Relaxed structures: P3221 SiO2(10-10) on P2/c NiWO4(120)

2 cells of SiO2(10-10) on 1 of NiWO4(120), with [1-210] along [001]; the film is strained by +0.4% and −0.5% in the plane and +0.1% along its normal. The learned potential PET-MAD placed the film on the substrate, for up to three pairs of terminations. DFT then relaxed up to 6 Å on each side of the interface, with the rest of the substrate held and the rest of the film rigid, and the same atoms of each slab alone.

The interface (16 Ni, 124 O, 30 Si and 16 W atoms), relaxed in r2SCAN+rVV10:
186
Lattice="4.89 0 0 -0.0401 10.7144 0 0 0 56" pbc="T T F"
O 0.711 5.124 7.276
O 4.346 8.455 7.393
Ni 0.626 6.974 7.841
O 1.527 2.332 8.235
W 1.45 4.073 8.525
O 2.759 10.478 8.541
O 3.063 4.756 8.689
O 2.135 7.769 8.828
W 3.605 9.003 8.919
Ni 1.275 0.723 9.481
O 4.682 7.123 9.746
O 0.288 9.588 9.799
O 4.431 1.648 9.966
O 0.574 4.386 10.058
Ni 3.745 5.429 10.435
W 1.246 7.885 10.776
O 2.782 8.948 10.903
O 2.957 3.675 11.207
O 2.008 6.321 11.168
O 2.145 1.015 11.326
W 3.71 2.065 11.502
Ni 1.262 4.473 12.017
O 0.451 8.313 12.312
O 4.605 0.383 12.391
O 0.374 2.723 12.419
O 4.434 5.591 12.387
Ni 3.644 9.368 12.775
W 1.253 1.059 13.286
O 2.817 2.132 13.478
O 2.912 7.599 13.626
O 1.978 10.174 13.62
O 2.114 4.926 13.769
W 3.678 6 13.96
Ni 1.222 8.422 14.374
O 4.559 4.284 14.808
O 0.351 6.651 14.835
O 4.423 9.459 14.776
O 0.487 1.475 14.866
Ni 3.688 2.512 15.269
W 1.232 4.935 15.682
O 2.796 6.008 15.874
O 2.932 0.761 16.022
O 1.998 3.336 16.016
O 2.094 8.802 16.165
W 3.657 9.876 16.356
Ni 1.242 1.584 16.77
O 4.444 2.621 17.172
O 4.538 8.16 17.204
O 0.332 10.527 17.231
O 0.467 5.351 17.262
Ni 3.667 6.388 17.665
W 1.212 8.811 18.078
O 2.776 9.884 18.27
O 2.912 4.637 18.418
O 1.978 7.212 18.412
O 2.113 1.964 18.561
W 3.678 3.037 18.752
Ni 1.222 5.46 19.166
O 4.559 1.322 19.6
O 0.351 3.688 19.627
O 4.423 6.497 19.568
O 0.447 9.227 19.658
Ni 3.647 10.264 20.061
W 1.232 1.973 20.474
O 2.796 3.046 20.666
O 1.998 0.373 20.808
O 2.892 8.513 20.814
O 2.094 5.84 20.957
W 3.644 6.878 21.149
Ni 1.194 9.311 21.524
O 0.464 2.396 22.045
O 4.528 5.252 22.013
O 0.326 7.589 22.036
O 4.399 10.333 22.068
Ni 3.679 3.511 22.46
W 1.199 5.937 22.978
O 2.755 6.968 23.134
O 2.917 1.697 23.16
O 1.992 4.316 23.197
O 2.025 9.725 23.37
W 3.696 0.18 23.598
Ni 1.262 2.598 23.931
O 4.509 3.556 24.35
O 0.338 0.777 24.448
O 0.382 6.329 24.475
O 4.456 9.058 24.64
W 1.255 9.684 25.106
Ni 3.626 7.153 25.158
O 2.825 0.104 25.47
O 2.232 2.857 25.57
O 1.983 8.191 25.627
O 2.966 5.447 25.807
W 3.68 3.842 25.935
O 0.409 4.547 26.837
Ni 3.621 9.627 26.843
O 0.632 10.236 26.953
O 3.904 7.816 27.312
O 3.729 2.751 27.559
O 2.851 0.319 28.241
O 1.825 6.356 28.223
Si 0.758 5.144 28.283
Si 1.213 10.653 28.434
Si 3.298 6.936 28.538
Si 3.738 1.69 28.712
O 4.278 5.72 28.915
O 0.348 1.131 28.993
O 1.284 3.999 29.319
O 1.148 9.402 29.425
O 3.176 7.819 29.905
O 3.103 2.245 30.075
Si 2.136 3.467 30.566
Si 2.151 8.846 30.582
O 3.026 4.658 31.188
O 3.024 10.073 31.166
O 1.19 2.859 31.732
O 1.228 8.214 31.737
O 0.229 0.497 32.35
O 0.192 5.875 32.334
Si 3.604 5.267 32.556
Si 3.592 10.635 32.566
Si 1.185 1.699 32.861
Si 1.165 7.056 32.861
O 2.665 1.099 33.086
O 2.645 6.456 33.086
O 3.642 4.081 33.651
O 3.622 9.438 33.651
O 0.638 2.304 34.251
O 0.618 7.661 34.251
Si 4.582 3.486 34.818
Si 4.562 8.843 34.818
O 0.626 4.677 35.388
O 0.606 10.034 35.388
O 3.651 2.883 35.986
O 3.631 8.24 35.986
O 2.667 0.512 36.561
O 2.647 5.869 36.561
Si 1.167 5.272 36.784
Si 1.147 10.629 36.784
Si 3.63 1.699 37.086
Si 3.61 7.056 37.086
O 0.22 1.099 37.312
O 0.2 6.456 37.312
O 1.197 4.081 37.877
O 1.177 9.438 37.877
O 3.083 2.304 38.476
O 3.063 7.661 38.476
Si 2.137 3.486 39.043
Si 2.117 8.843 39.043
O 3.071 4.677 39.613
O 3.051 10.034 39.613
O 1.206 2.883 40.211
O 1.186 8.24 40.211
O 0.222 0.512 40.786
O 0.202 5.869 40.786
Si 3.612 5.272 41.009
Si 3.592 10.629 41.009
Si 1.185 1.699 41.312
Si 1.165 7.056 41.312
O 2.665 1.099 41.537
O 2.645 6.456 41.537
O 3.642 4.081 42.102
O 3.622 9.438 42.102
O 0.639 2.303 42.704
O 0.62 7.66 42.704
Si 4.574 3.477 43.267
Si 4.554 8.834 43.267
O 0.599 4.667 43.867
O 0.579 10.024 43.867
O 3.638 2.868 44.43
O 3.618 8.225 44.43
O 2.632 0.512 45.046
O 2.612 5.869 45.046
Si 1.131 5.269 45.261
Si 1.111 10.627 45.261
Si 3.602 1.701 45.547
Si 3.582 7.059 45.547
O 0.177 1.082 45.792
O 0.157 6.439 45.792
O 1.218 4.068 46.354
O 1.198 9.425 46.354
O 3.069 2.342 46.93
O 3.049 7.699 46.93
Si 2.354 3.683 47.442
Si 2.334 9.04 47.442
O 2.75 4.496 48.647
O 2.73 9.853 48.647

The strained slab of P3221 SiO2(10-10) alone (60 O and 30 Si atoms), relaxed in r2SCAN+rVV10:
90
Lattice="4.89 0 0 -0.0401 10.7144 0 0 0 35.84" pbc="T T F"
O 3.042 7.943 7.164
O 2.735 1.264 7.828
O 4.229 3.759 7.869
O 1.307 5.906 7.92
Si 2.57 7 8.259
Si 3.788 2.359 8.467
Si 0.091 5.13 8.584
O 0.218 1.588 8.944
O 3.709 5.98 8.981
Si 1.688 0.997 9.058
O 2.132 7.765 9.708
O 2.649 2.412 9.837
O 1.469 10.337 9.82
O 0.784 4.368 9.889
Si 2.022 8.997 10.677
Si 1.912 3.686 10.75
O 3.081 4.599 11.336
O 3.292 9.818 11.321
O 1.188 2.863 11.911
O 1.237 8.348 11.981
O 0.275 0.517 12.473
O 0.254 5.862 12.458
Si 3.664 5.259 12.696
Si 3.661 10.585 12.686
Si 1.245 1.69 13.001
Si 1.225 7.047 13.001
O 2.724 1.089 13.227
O 2.704 6.447 13.227
O 3.701 4.072 13.792
O 3.681 9.429 13.792
O 0.698 2.295 14.391
O 0.678 7.652 14.391
Si 4.641 3.477 14.958
Si 4.622 8.834 14.958
O 0.685 4.667 15.528
O 0.665 10.025 15.528
O 3.711 2.874 16.127
O 3.691 8.231 16.127
O 2.726 0.503 16.701
O 2.706 5.86 16.701
Si 1.227 5.263 16.924
Si 1.207 10.62 16.924
Si 3.69 1.69 17.227
Si 3.67 7.047 17.227
O 0.279 1.089 17.452
O 0.259 6.447 17.452
O 1.256 4.072 18.017
O 1.236 9.429 18.017
O 3.143 2.295 18.617
O 3.123 7.652 18.617
Si 2.196 3.477 19.183
Si 2.176 8.834 19.183
O 3.13 4.667 19.753
O 3.11 10.025 19.753
O 1.266 2.874 20.352
O 1.246 8.231 20.352
O 0.281 0.503 20.927
O 0.261 5.86 20.927
Si 3.672 5.263 21.15
Si 3.652 10.62 21.15
Si 1.245 1.69 21.452
Si 1.225 7.047 21.452
O 2.724 1.089 21.678
O 2.704 6.447 21.678
O 3.701 4.072 22.243
O 3.681 9.429 22.243
O 0.699 2.294 22.845
O 0.679 7.651 22.845
Si 4.633 3.468 23.407
Si 4.613 8.825 23.407
O 0.659 4.658 24.008
O 0.639 10.015 24.008
O 3.697 2.858 24.57
O 3.677 8.216 24.57
O 2.691 0.503 25.187
O 2.671 5.86 25.187
Si 1.19 5.26 25.401
Si 1.17 10.617 25.401
Si 3.661 1.692 25.687
Si 3.641 7.049 25.687
O 0.237 1.073 25.932
O 0.217 6.43 25.932
O 1.278 4.059 26.495
O 1.258 9.416 26.495
O 3.129 2.332 27.071
O 3.109 7.69 27.071
Si 2.414 3.674 27.582
Si 2.394 9.031 27.582
O 2.809 4.487 28.787
O 2.789 9.844 28.787

The interface (16 Ni, 124 O, 30 Si and 16 W atoms), relaxed in r2SCAN+rVV10:
186
Lattice="4.89 0 0 -0.0401 10.7144 0 0 0 56" pbc="T T F"
O 0.711 5.124 7.44
O 4.346 8.455 7.557
Ni 0.626 6.974 8.005
O 1.527 2.332 8.399
W 1.45 4.073 8.688
O 2.759 10.478 8.705
O 3.063 4.756 8.852
O 2.135 7.769 8.992
W 3.605 9.003 9.083
Ni 1.275 0.723 9.645
O 4.682 7.123 9.91
O 0.288 9.588 9.963
O 4.431 1.648 10.13
O 0.574 4.386 10.222
Ni 3.745 5.429 10.599
W 1.246 7.885 10.94
O 2.782 8.948 11.067
O 2.008 6.321 11.332
O 2.957 3.675 11.37
O 2.145 1.015 11.49
W 3.71 2.065 11.665
Ni 1.262 4.473 12.181
O 0.451 8.313 12.476
O 4.605 0.383 12.555
O 0.374 2.723 12.583
O 4.434 5.591 12.551
Ni 3.644 9.368 12.939
W 1.253 1.059 13.45
O 2.817 2.132 13.642
O 2.912 7.599 13.79
O 1.978 10.174 13.784
O 2.114 4.926 13.933
W 3.678 6 14.124
Ni 1.222 8.422 14.537
O 4.423 9.459 14.94
O 0.487 1.475 15.03
O 4.559 4.284 14.971
O 0.351 6.651 14.999
Ni 3.688 2.512 15.433
W 1.232 4.935 15.846
O 2.796 6.008 16.037
O 2.932 0.761 16.186
O 1.998 3.336 16.18
O 2.094 8.802 16.329
W 3.657 9.876 16.52
Ni 1.242 1.584 16.933
O 4.444 2.621 17.336
O 0.467 5.351 17.426
O 4.538 8.16 17.367
O 0.332 10.527 17.395
Ni 3.667 6.388 17.829
W 1.212 8.811 18.242
O 2.776 9.884 18.433
O 2.912 4.637 18.582
O 1.978 7.212 18.576
O 2.113 1.964 18.725
W 3.678 3.037 18.916
Ni 1.222 5.46 19.329
O 4.423 6.497 19.732
O 4.559 1.322 19.764
O 0.351 3.688 19.791
O 0.447 9.227 19.822
Ni 3.647 10.264 20.225
W 1.232 1.973 20.638
O 2.796 3.046 20.829
O 1.998 0.373 20.972
O 2.892 8.513 20.978
O 2.094 5.84 21.121
W 3.651 6.907 21.305
Ni 1.206 9.337 21.756
O 0.49 2.377 22.237
O 4.542 5.204 22.162
O 0.317 7.577 22.184
O 4.403 10.395 22.219
Ni 3.694 3.441 22.649
W 1.202 5.855 23.075
O 2.749 6.965 23.193
O 2.001 4.253 23.393
O 2.946 1.7 23.457
O 2.059 9.776 23.624
W 3.678 0.081 23.785
Ni 1.25 2.49 24.184
O 4.58 3.598 24.622
O 0.411 6.332 24.573
O 4.515 9.1 24.662
O 0.29 0.744 24.777
Ni 3.63 7.329 24.921
O 2.918 5.629 25.545
W 1.194 9.7 25.583
O 2.105 8.224 25.738
O 2.667 0.193 25.774
W 3.589 4.104 26.045
O 2.257 2.913 26.055
O 4.787 2.777 27.24
O 0.367 9.634 27.241
Ni 3.135 1.441 27.275
O 3.804 4.909 27.815
O 3.296 0.058 28.5
Si 4.512 3.675 28.6
Si 4.337 9.623 28.627
O 3.677 8.173 28.997
O 3.433 2.66 29.275
O 0.679 4.275 29.659
O 0.525 9.871 29.823
O 1.802 6.66 30.092
Si 3.191 7.441 30.363
O 1.506 1.513 30.532
Si 3.025 2.003 30.701
Si 0.771 5.569 30.678
O 4.234 6.294 30.837
Si 0.588 0.263 30.985
O 3.99 0.838 31.252
O 3.02 8.533 31.57
O 3.128 3.238 31.724
O 1.23 5.014 32.129
O 1.151 10.322 32.319
Si 2.121 3.848 32.814
Si 2.143 9.135 32.796
O 1.177 2.665 33.382
O 1.219 7.945 33.378
O 3.068 4.422 33.977
O 3.048 9.779 33.977
O 4.073 1.435 34.551
O 4.053 6.792 34.551
Si 0.662 2.032 34.774
Si 0.642 7.39 34.774
Si 3.109 0.248 35.077
Si 3.089 5.606 35.077
O 1.63 0.849 35.302
O 1.61 6.206 35.302
O 0.633 3.224 35.867
O 0.613 8.581 35.867
O 3.636 5.001 36.467
O 3.616 10.358 36.467
Si 4.583 3.818 37.033
Si 4.563 9.175 37.033
O 3.649 2.628 37.604
O 3.629 7.985 37.604
O 0.623 4.422 38.202
O 0.603 9.779 38.202
O 1.628 1.435 38.777
O 1.608 6.792 38.777
Si 3.107 2.032 39
Si 3.087 7.39 39
Si 0.664 0.248 39.302
Si 0.644 5.606 39.302
O 4.075 0.849 39.528
O 4.055 6.206 39.528
O 3.078 3.224 40.093
O 3.058 8.581 40.093
O 1.191 5.001 40.692
O 1.171 10.358 40.692
Si 2.138 3.818 41.259
Si 2.118 9.175 41.259
O 1.204 2.628 41.829
O 1.184 7.985 41.829
O 3.068 4.422 42.427
O 3.048 9.779 42.427
O 4.073 1.435 43.002
O 4.053 6.792 43.002
Si 0.662 2.032 43.225
Si 0.642 7.39 43.225
Si 3.107 0.241 43.529
Si 3.087 5.598 43.529
O 1.634 0.86 43.774
O 1.614 6.217 43.774
O 0.662 3.258 44.291
O 0.642 8.615 44.291
O 3.589 4.931 44.907
O 3.569 10.288 44.907
Si 4.61 3.822 45.478
Si 4.59 9.18 45.478
O 3.949 2.542 46.173
O 3.929 7.9 46.173
O 0.643 4.608 46.576
O 0.623 9.965 46.576
Si 0.958 0.455 47.532
O 2.409 0.987 47.458
Si 0.938 5.813 47.532
O 2.389 6.345 47.458
Si 3.464 2.248 47.744
Si 3.444 7.605 47.744
O 4.766 1.292 48.292
O 4.746 6.649 48.292
O 2.979 3.467 48.531
O 2.959 8.824 48.531

The strained slab of P3221 SiO2(10-10) alone (60 O and 30 Si atoms), relaxed in r2SCAN+rVV10:
90
Lattice="4.89 0 0 -0.0401 10.7144 0 0 0 34.56" pbc="T T F"
O 3.666 5.123 7.12
O 3.676 10.463 7.089
Si 4.251 4.108 8.07
Si 4.244 9.459 8.06
O 3.663 2.67 8.46
O 3.644 8.027 8.46
O 0.593 4.393 9.085
O 0.577 9.748 9.085
O 1.671 1.414 9.636
O 1.652 6.772 9.635
Si 3.138 2.029 9.845
Si 3.12 7.387 9.845
Si 0.701 0.248 10.163
Si 0.682 5.607 10.163
O 4.112 0.856 10.38
O 4.094 6.216 10.383
O 3.091 3.217 10.951
O 3.07 8.576 10.951
O 1.216 4.999 11.557
O 1.195 10.356 11.557
Si 2.153 3.81 12.123
Si 2.133 9.167 12.123
O 1.218 2.621 12.696
O 1.198 7.978 12.696
O 3.078 4.418 13.295
O 3.058 9.775 13.295
O 4.083 1.431 13.87
O 4.063 6.789 13.87
Si 0.672 2.029 14.093
Si 0.652 7.386 14.093
Si 3.119 0.245 14.395
Si 3.099 5.602 14.395
O 1.64 0.845 14.621
O 1.62 6.202 14.621
O 0.643 3.22 15.186
O 0.623 8.577 15.186
O 3.646 4.997 15.785
O 3.626 10.354 15.785
Si 4.592 3.814 16.352
Si 4.572 9.172 16.352
O 3.659 2.624 16.922
O 3.639 7.981 16.922
O 0.633 4.418 17.521
O 0.613 9.775 17.521
O 1.638 1.431 18.095
O 1.618 6.789 18.095
Si 3.117 2.029 18.318
Si 3.097 7.386 18.318
Si 0.674 0.245 18.621
Si 0.654 5.602 18.621
O 4.085 0.845 18.846
O 4.065 6.202 18.846
O 3.088 3.22 19.411
O 3.068 8.577 19.411
O 1.201 4.997 20.011
O 1.181 10.354 20.011
Si 2.147 3.814 20.577
Si 2.127 9.172 20.577
O 1.214 2.624 21.148
O 1.194 7.981 21.148
O 3.078 4.418 21.746
O 3.058 9.775 21.746
O 4.083 1.431 22.321
O 4.063 6.789 22.321
Si 0.672 2.029 22.544
Si 0.652 7.386 22.544
Si 3.116 0.237 22.848
Si 3.096 5.594 22.848
O 1.644 0.856 23.092
O 1.624 6.213 23.092
O 0.672 3.254 23.61
O 0.652 8.611 23.61
O 3.599 4.927 24.226
O 3.579 10.284 24.226
Si 4.62 3.819 24.797
Si 4.6 9.176 24.797
O 3.959 2.539 25.492
O 3.939 7.896 25.492
O 0.653 4.604 25.894
O 0.633 9.962 25.894
O 2.419 0.984 26.776
O 2.399 6.341 26.776
Si 0.968 0.452 26.85
Si 0.948 5.809 26.85
Si 3.474 2.244 27.062
Si 3.454 7.601 27.062
O 4.776 1.288 27.61
O 4.756 6.645 27.61
O 2.989 3.463 27.85
O 2.969 8.821 27.85
